Relaxed structures from a DFT study of Sb on Ta's site at the top of the slip by 1/2[1-11] on (110) in Ta (Im-3m)

They can include metastable forms and reference structures, such as a clean host or a free molecule. Learned potentials proposed many of the starting structures, and made any amorphous part.

A guest at one site (SbTa107), relaxed in r2SCAN with the slip held:
108
Lattice="7.6326 -5.3971 0 1.9081 10.7941 0 -1.4311 0 21.1746" pbc="T T T"
Ta 5.722 -4.044 1.084
Ta 1.91 -1.353 1.084
Ta 4.772 -1.352 1.098
Ta 7.629 -1.35 1.095
Ta 0.953 1.349 1.074
Ta 3.817 1.342 1.089
Ta 6.681 1.35 1.088
Ta 2.861 4.049 1.088
Ta 5.722 4.05 1.087
Ta 8.586 4.051 1.073
Ta 4.77 6.746 1.099
Ta 1.913 6.75 1.095
Ta 3.819 -2.7 3.429
Ta 6.68 -2.701 3.441
Ta 0 0 3.396
Ta 2.86 -0.004 3.432
Ta 5.723 -0.004 3.444
Ta 1.922 2.722 3.391
Ta 4.77 2.699 3.426
Ta 7.616 2.677 3.391
Ta 0.953 5.397 3.438
Ta 3.814 5.4 3.445
Ta 6.681 5.4 3.426
Ta 2.864 8.099 3.438
Ta 8.548 4.008 5.649
Ta 5.724 -4.042 5.743
Ta 1.908 -1.354 5.741
Ta 3.83 1.348 5.748
Ta 0.995 1.392 5.653
Ta 5.712 4.049 5.744
Ta 4.767 -1.354 5.771
Ta 7.63 -1.349 5.772
Ta 6.683 1.353 5.761
Ta 2.856 4.042 5.759
Ta 1.911 6.744 5.769
Ta 4.773 6.75 5.771
Sb 0.003 -0.006 7.967
Ta 3.816 -2.702 8.128
Ta 6.684 -2.66 8.126
Ta 2.915 -0.024 8.084
Ta 5.734 0.019 8.134
Ta 1.915 2.684 8.107
Ta 4.77 2.702 8.093
Ta 7.627 2.721 8.102
Ta 0.95 5.401 8.132
Ta 3.802 5.382 8.131
Ta 6.629 5.418 8.079
Ta 2.858 8.052 8.119
Ta 1.419 0.033 10.539
Ta 8.112 5.376 10.539
Ta 5.261 -2.709 10.596
Ta 4.267 -0.008 10.599
Ta 7.141 0.004 10.609
Ta 3.346 2.702 10.596
Ta 6.201 2.688 10.592
Ta 0.493 2.776 10.62
Ta 2.403 5.383 10.607
Ta 5.275 5.404 10.593
Ta 1.417 8.016 10.612
Ta 4.278 8.115 10.593
Ta 3.335 -1.352 12.938
Ta 6.197 -1.356 12.948
Ta -0.486 1.337 12.913
Ta 2.381 1.343 12.934
Ta 5.24 1.352 12.937
Ta 1.432 4.05 12.949
Ta 4.3 4.05 12.935
Ta 7.158 4.052 12.929
Ta 0.476 6.747 12.946
Ta 6.208 6.747 12.936
Ta 3.342 6.755 12.945
Ta 2.396 9.452 12.912
Ta 0.477 2.689 15.244
Ta 6.2 2.701 15.248
Ta 5.247 5.402 15.247
Ta 8.113 5.399 15.244
Ta 1.431 8.104 15.246
Ta 5.247 -2.705 15.255
Ta 1.429 -0.002 15.251
Ta 4.294 -0.004 15.25
Ta 7.156 -0.004 15.257
Ta 3.344 2.697 15.251
Ta 2.384 5.399 15.257
Ta 4.289 8.103 15.255
Ta 6.203 -1.351 17.595
Ta 3.342 -1.348 17.593
Ta -0.472 1.349 17.587
Ta 2.392 1.353 17.59
Ta 5.25 1.35 17.594
Ta 1.427 4.047 17.594
Ta 4.29 4.049 17.592
Ta 7.152 4.047 17.585
Ta 0.474 6.745 17.595
Ta 3.336 6.747 17.595
Ta 6.2 6.745 17.59
Ta 2.384 9.444 17.588
Ta 5.249 -2.698 19.927
Ta 1.432 0.002 19.921
Ta 4.294 -0.002 19.936
Ta 7.157 0 19.928
Ta 0.477 2.698 19.924
Ta 3.339 2.697 19.928
Ta 6.202 2.7 19.92
Ta 2.385 5.398 19.936
Ta 5.245 5.397 19.924
Ta 8.108 5.397 19.918
Ta 1.431 8.096 19.925
Ta 4.293 8.096 19.933

A guest at one site (SbTa107), relaxed in r2SCAN with the slip held:
108
Lattice="7.6326 -5.3971 0 1.9081 10.7941 0 -1.4311 0 21.1746" pbc="T T T"
Ta 5.728 -4.045 1.094
Ta 7.631 -1.352 1.093
Ta 1.909 -1.348 1.095
Ta 4.768 -1.35 1.064
Ta 0.955 1.349 1.083
Ta 3.812 1.347 1.092
Ta 6.68 1.351 1.09
Ta 8.577 4.032 1.061
Ta 2.874 4.063 1.062
Ta 5.725 4.05 1.091
Ta 1.908 6.745 1.088
Ta 4.77 6.745 1.093
Ta 3.819 -2.7 3.435
Ta 6.68 -2.697 3.42
Ta -0.021 -0.039 3.355
Ta 2.866 -0.002 3.42
Ta 5.72 0 3.432
Ta 1.933 2.736 3.354
Ta 4.775 2.697 3.424
Ta 7.637 2.708 3.433
Ta 0.945 5.403 3.425
Ta 3.808 5.389 3.433
Ta 6.673 5.401 3.427
Ta 2.869 8.089 3.427
Ta 1.939 -1.4 5.75
Ta 3.881 1.344 5.749
Sb 0.953 1.354 5.736
Ta 5.726 4.047 5.75
Ta 5.66 -4.044 5.75
Ta 4.77 -1.35 5.751
Ta 7.599 -1.296 5.752
Ta 6.691 1.364 5.753
Ta 2.857 4.036 5.76
Ta 8.592 4.057 5.76
Ta 1.91 6.746 5.752
Ta 4.76 6.731 5.755
Ta 3.823 -2.687 8.092
Ta 6.674 -2.697 8.115
Ta 2.865 -0.003 8.113
Ta 5.724 -0.011 8.09
Ta 4.772 2.688 8.106
Ta 7.641 2.713 8.095
Ta 0.943 5.405 8.102
Ta 3.809 5.382 8.097
Ta 6.67 5.404 8.106
Ta 2.876 8.092 8.101
Ta -0.021 -0.051 8.152
Ta 1.928 2.749 8.154
Ta 5.25 -2.698 10.585
Ta 1.422 -0.009 10.587
Ta 4.293 0.002 10.58
Ta 7.153 0 10.584
Ta 0.483 2.706 10.59
Ta 3.355 2.701 10.614
Ta 6.212 2.702 10.579
Ta 2.379 5.386 10.582
Ta 5.238 5.393 10.583
Ta 8.088 5.397 10.614
Ta 1.44 8.104 10.58
Ta 4.299 8.096 10.584
Ta 3.34 -1.351 12.931
Ta 6.202 -1.346 12.932
Ta 2.38 1.342 12.944
Ta -0.473 1.356 12.941
Ta 5.243 1.352 12.926
Ta 1.432 4.046 12.935
Ta 7.155 4.043 12.938
Ta 4.291 4.051 12.942
Ta 0.478 6.746 12.926
Ta 3.339 6.745 12.928
Ta 6.208 6.746 12.928
Ta 2.384 9.446 12.937
Ta 5.246 -2.696 15.246
Ta 4.293 0.001 15.246
Ta 7.158 0.004 15.245
Ta 8.108 5.397 15.25
Ta 4.293 8.095 15.245
Ta 1.429 -0.003 15.251
Ta 0.477 2.701 15.253
Ta 3.342 2.7 15.253
Ta 6.203 2.698 15.253
Ta 2.385 5.396 15.253
Ta 5.245 5.396 15.251
Ta 1.431 8.092 15.25
Ta 3.338 -1.349 17.589
Ta 6.207 -1.349 17.586
Ta -0.481 1.348 17.591
Ta 5.249 1.348 17.595
Ta 2.384 1.35 17.588
Ta 1.436 4.048 17.59
Ta 4.294 4.049 17.59
Ta 7.154 4.046 17.586
Ta 0.479 6.745 17.586
Ta 3.34 6.75 17.593
Ta 6.2 6.746 17.586
Ta 2.38 9.444 17.591
Ta 5.244 -2.696 19.925
Ta 1.434 -0.002 19.925
Ta 4.293 0 19.926
Ta 7.15 -0.005 19.928
Ta 0.477 2.693 19.92
Ta 3.341 2.693 19.929
Ta 6.205 2.701 19.925
Ta 2.384 5.394 19.927
Ta 5.247 5.404 19.928
Ta 8.109 5.4 19.918
Ta 1.435 8.098 19.93
Ta 4.292 8.098 19.927

A guest at one site (SbTa107), relaxed in r2SCAN with the slip held:
108
Lattice="7.6326 -5.3971 0 1.9081 10.7941 0 -1.4311 0 21.1746" pbc="T T T"
Ta 0.98 1.389 1.023
Ta 8.562 4.01 1.021
Ta 5.726 -4.045 1.082
Ta 1.908 -1.353 1.082
Ta 4.764 -1.351 1.089
Ta 7.624 -1.342 1.085
Ta 3.82 1.345 1.085
Ta 6.681 1.354 1.085
Ta 2.859 4.043 1.086
Ta 5.722 4.053 1.086
Ta 1.916 6.737 1.085
Ta 4.774 6.748 1.09
Ta 3.815 -2.698 3.427
Ta 6.657 -2.633 3.432
Sb 0 -0.004 3.41
Ta 2.921 0.002 3.429
Ta 5.733 0.019 3.431
Ta 1.913 2.705 3.43
Ta 4.772 2.698 3.432
Ta 7.628 2.694 3.431
Ta 0.955 5.397 3.435
Ta 3.808 5.379 3.43
Ta 6.619 5.397 3.431
Ta 2.883 8.03 3.431
Ta 4.775 -1.351 5.743
Ta 4.768 6.749 5.744
Ta 5.719 -4.045 5.758
Ta 1.91 -1.351 5.761
Ta 7.631 -1.351 5.759
Ta 3.823 1.342 5.758
Ta 0.975 1.372 5.806
Ta 6.685 1.355 5.757
Ta 2.859 4.041 5.756
Ta 8.56 4.026 5.811
Ta 5.719 4.054 5.758
Ta 1.912 6.748 5.761
Ta 3.817 -2.701 8.114
Ta 6.683 -2.701 8.098
Ta 0.002 0.004 8.109
Ta 2.862 -0.016 8.095
Ta 5.726 -0.001 8.097
Ta 1.921 2.696 8.125
Ta 4.769 2.695 8.104
Ta 7.617 2.703 8.127
Ta 0.955 5.399 8.099
Ta 3.815 5.396 8.096
Ta 6.68 5.41 8.091
Ta 2.858 8.101 8.101
Ta 5.249 -2.7 10.584
Ta 1.43 0 10.589
Ta 4.292 0.001 10.579
Ta 7.156 -0.002 10.584
Ta 0.474 2.694 10.588
Ta 3.34 2.703 10.591
Ta 6.2 2.695 10.59
Ta 2.385 5.399 10.583
Ta 5.249 5.398 10.577
Ta 8.112 5.395 10.584
Ta 1.435 8.097 10.591
Ta 4.291 8.098 10.586
Ta 3.342 -1.347 12.931
Ta 6.202 -1.348 12.932
Ta -0.477 1.349 12.931
Ta 5.25 1.349 12.933
Ta 2.387 1.351 12.934
Ta 1.43 4.047 12.934
Ta 4.29 4.049 12.931
Ta 7.155 4.048 12.931
Ta 0.476 6.744 12.935
Ta 3.34 6.744 12.931
Ta 6.199 6.746 12.929
Ta 2.386 9.444 12.931
Ta 5.25 -2.698 15.246
Ta 1.429 0.001 15.245
Ta 4.295 0 15.25
Ta 7.159 0 15.246
Ta 0.479 2.699 15.246
Ta 3.339 2.698 15.246
Ta 6.201 2.697 15.245
Ta 5.245 5.396 15.243
Ta 8.105 5.397 15.246
Ta 1.429 8.095 15.248
Ta 4.294 8.095 15.248
Ta 2.386 5.397 15.253
Ta 3.342 -1.351 17.589
Ta 6.199 -1.353 17.592
Ta -0.479 1.345 17.583
Ta 2.385 1.342 17.591
Ta 5.248 1.351 17.589
Ta 1.43 4.046 17.59
Ta 4.291 4.054 17.59
Ta 7.154 4.05 17.583
Ta 3.34 6.75 17.589
Ta 6.2 6.748 17.586
Ta 0.482 6.751 17.592
Ta 2.387 9.443 17.587
Ta 5.246 -2.702 19.931
Ta 1.426 -0.006 19.93
Ta 4.292 0.001 19.93
Ta 7.154 0.001 19.928
Ta 0.487 2.714 19.9
Ta 3.338 2.698 19.926
Ta 6.191 2.685 19.9
Ta 2.386 5.396 19.932
Ta 5.254 5.401 19.931
Ta 8.11 5.398 19.922
Ta 1.434 8.101 19.933
Ta 4.294 8.093 19.905

A guest at one site (SbTa107), relaxed in r2SCAN with the slip held:
108
Lattice="7.6326 -5.3971 0 1.9081 10.7941 0 -1.4311 0 21.1746" pbc="T T T"
Ta 5.658 -4.045 1.09
Ta 1.933 -1.417 1.087
Ta 4.77 -1.349 1.092
Ta 7.607 -1.282 1.09
Ta 3.883 1.348 1.086
Sb 0.953 1.35 1.093
Ta 6.69 1.369 1.09
Ta 5.726 4.048 1.088
Ta 8.587 4.044 1.088
Ta 2.863 4.052 1.09
Ta 1.907 6.745 1.088
Ta 4.759 6.725 1.091
Ta 3.819 -2.696 3.432
Ta 6.677 -2.697 3.44
Ta 2.863 -0.002 3.438
Ta 5.723 -0.001 3.43
Ta 4.774 2.694 3.435
Ta 7.637 2.705 3.434
Ta 0.946 5.403 3.436
Ta 3.813 5.393 3.433
Ta 6.675 5.402 3.438
Ta 2.87 8.091 3.435
Ta -0.025 -0.037 3.495
Ta 1.932 2.731 3.497
Ta 5.728 -4.046 5.749
Ta 7.629 -1.355 5.748
Ta 1.911 -1.345 5.749
Ta 6.677 1.349 5.747
Ta 3.814 1.35 5.748
Ta 4.772 6.746 5.749
Ta 4.768 -1.348 5.772
Ta 0.954 1.349 5.756
Ta 5.726 4.048 5.752
Ta 8.58 4.033 5.779
Ta 2.87 4.062 5.778
Ta 1.908 6.745 5.75
Ta 3.815 -2.697 8.103
Ta 6.68 -2.701 8.102
Ta 0.005 -0.002 8.104
Ta 2.865 0.003 8.1
Ta 5.721 -0.002 8.102
Ta 1.908 2.702 8.107
Ta 4.77 2.699 8.098
Ta 7.633 2.701 8.101
Ta 0.945 5.395 8.097
Ta 3.814 5.394 8.101
Ta 6.682 5.399 8.097
Ta 2.866 8.095 8.097
Ta 5.247 -2.698 10.582
Ta 1.432 0.001 10.583
Ta 4.292 -0.001 10.585
Ta 7.157 -0.001 10.581
Ta 0.476 2.698 10.584
Ta 3.345 2.698 10.585
Ta 6.202 2.7 10.583
Ta 2.384 5.395 10.584
Ta 5.247 5.399 10.581
Ta 8.109 5.398 10.584
Ta 1.429 8.094 10.585
Ta 4.291 8.097 10.58
Ta 3.339 -1.35 12.929
Ta 6.205 -1.349 12.929
Ta 2.385 1.349 12.929
Ta 5.249 1.348 12.933
Ta -0.478 1.35 12.93
Ta 1.436 4.049 12.928
Ta 4.294 4.048 12.927
Ta 7.153 4.045 12.925
Ta 0.477 6.745 12.926
Ta 3.337 6.749 12.93
Ta 6.2 6.746 12.927
Ta 2.381 9.446 12.928
Ta 5.244 -2.697 15.246
Ta 1.432 -0.002 15.245
Ta 4.294 -0.001 15.244
Ta 7.153 -0.003 15.25
Ta 0.476 2.696 15.242
Ta 3.341 2.695 15.248
Ta 6.205 2.699 15.248
Ta 2.385 5.397 15.249
Ta 5.247 5.401 15.247
Ta 8.109 5.4 15.24
Ta 1.434 8.099 15.249
Ta 4.292 8.096 15.245
Ta 3.339 -1.35 17.565
Ta 6.199 -1.353 17.595
Ta -0.476 1.349 17.585
Ta 2.381 1.346 17.593
Ta 5.245 1.35 17.593
Ta 4.293 4.048 17.59
Ta 7.148 4.036 17.564
Ta 1.44 4.059 17.564
Ta 0.476 6.746 17.589
Ta 3.34 6.746 17.593
Ta 6.206 6.749 17.594
Ta 2.388 9.449 17.593
Ta 5.245 -2.695 19.921
Ta 1.438 -0.005 19.919
Ta 4.29 -0.002 19.93
Ta 7.147 0.005 19.922
Ta 0.5 2.732 19.863
Ta 3.342 2.693 19.922
Ta 6.205 2.707 19.925
Ta 2.38 5.389 19.924
Ta 5.243 5.403 19.924
Ta 8.087 5.365 19.861
Ta 1.438 8.091 19.921
Ta 4.297 8.095 19.932

A guest at one site (SbTa107), relaxed in r2SCAN with the slip held:
108
Lattice="7.6326 -5.3971 0 1.9081 10.7941 0 -1.4311 0 21.1746" pbc="T T T"
Ta 5.73 -4.046 1.091
Ta 4.772 -1.354 1.098
Ta 7.63 -1.351 1.088
Ta 6.682 1.34 1.096
Ta 0.949 1.357 1.097
Ta 5.72 4.037 1.093
Ta 2.855 4.053 1.095
Ta 8.583 4.053 1.096
Ta 4.779 6.742 1.095
Ta 1.915 6.756 1.092
Ta 1.882 -1.379 1.154
Ta 3.839 1.38 1.157
Ta 3.819 -2.695 3.429
Ta 0.003 0.005 3.428
Ta 2.862 0 3.438
Ta 5.719 -0.006 3.429
Ta 1.906 2.697 3.429
Ta 7.632 2.697 3.436
Ta 0.954 5.401 3.429
Ta 3.817 5.398 3.433
Ta 6.679 5.395 3.431
Ta 6.68 -2.698 3.458
Ta 4.778 2.712 3.458
Ta 2.855 8.082 3.455
Ta 5.723 -4.051 5.754
Ta 4.773 -1.352 5.753
Ta 1.909 -1.344 5.756
Ta 7.634 -1.35 5.752
Ta 3.815 1.347 5.759
Ta 6.679 1.342 5.752
Ta 0.951 1.353 5.752
Ta 2.859 4.045 5.75
Ta 5.724 4.044 5.753
Ta 8.585 4.052 5.751
Ta 1.909 6.75 5.752
Ta 4.775 6.752 5.75
Ta 3.815 -2.698 8.101
Ta 6.678 -2.7 8.097
Ta 0.001 0.002 8.099
Ta 2.866 0.003 8.101
Ta 5.727 0 8.101
Ta 1.909 2.699 8.101
Ta 4.768 2.696 8.104
Ta 7.633 2.696 8.101
Ta 0.956 5.395 8.095
Ta 3.815 5.398 8.102
Ta 6.675 5.394 8.098
Ta 2.862 8.1 8.1
Ta 5.248 -2.697 10.583
Ta 1.428 -0.003 10.579
Ta 4.293 -0.002 10.581
Ta 7.159 0.003 10.583
Ta 0.478 2.698 10.579
Ta 3.34 2.694 10.581
Ta 6.201 2.701 10.579
Ta 2.387 5.396 10.578
Ta 5.245 5.399 10.585
Ta 8.107 5.397 10.579
Ta 1.433 8.098 10.577
Ta 4.293 8.095 10.579
Ta 3.343 -1.353 12.928
Ta 6.203 -1.346 12.927
Ta 2.384 1.344 12.924
Ta 5.249 1.345 12.929
Ta -0.48 1.352 12.927
Ta 1.426 4.042 12.93
Ta 4.292 4.044 12.928
Ta 7.155 4.055 12.928
Ta 0.478 6.75 12.927
Ta 3.343 6.749 12.93
Ta 6.2 6.747 12.928
Ta 2.386 9.447 12.921
Ta 5.246 -2.699 15.223
Ta 1.432 0 15.242
Ta 7.155 0.003 15.249
Ta 3.347 2.713 15.225
Ta 6.202 2.7 15.244
Ta 2.384 5.396 15.248
Ta 1.424 8.082 15.223
Ta 4.29 -0.005 15.252
Ta 0.474 2.695 15.251
Ta 5.248 5.394 15.251
Ta 8.115 5.403 15.251
Ta 4.295 8.098 15.251
Ta 2.411 1.379 17.526
Ta 2.363 9.414 17.524
Ta 3.344 -1.357 17.583
Ta 6.196 -1.351 17.589
Ta 5.251 1.344 17.584
Ta -0.479 1.354 17.582
Ta 4.287 4.039 17.588
Ta 1.422 4.052 17.585
Ta 7.152 4.057 17.585
Ta 3.346 6.741 17.585
Ta 6.204 6.748 17.592
Ta 0.481 6.757 17.587
Ta 5.247 -2.699 19.927
Sb 1.431 0 19.927
Ta 4.361 -0.003 19.926
Ta 7.168 0.02 19.925
Ta 3.337 2.698 19.927
Ta 6.201 2.699 19.927
Ta 0.45 2.768 19.927
Ta 2.385 5.397 19.927
Ta 5.235 5.377 19.929
Ta 8.042 5.4 19.929
Ta 4.32 8.026 19.928
Ta 1.433 8.096 19.927
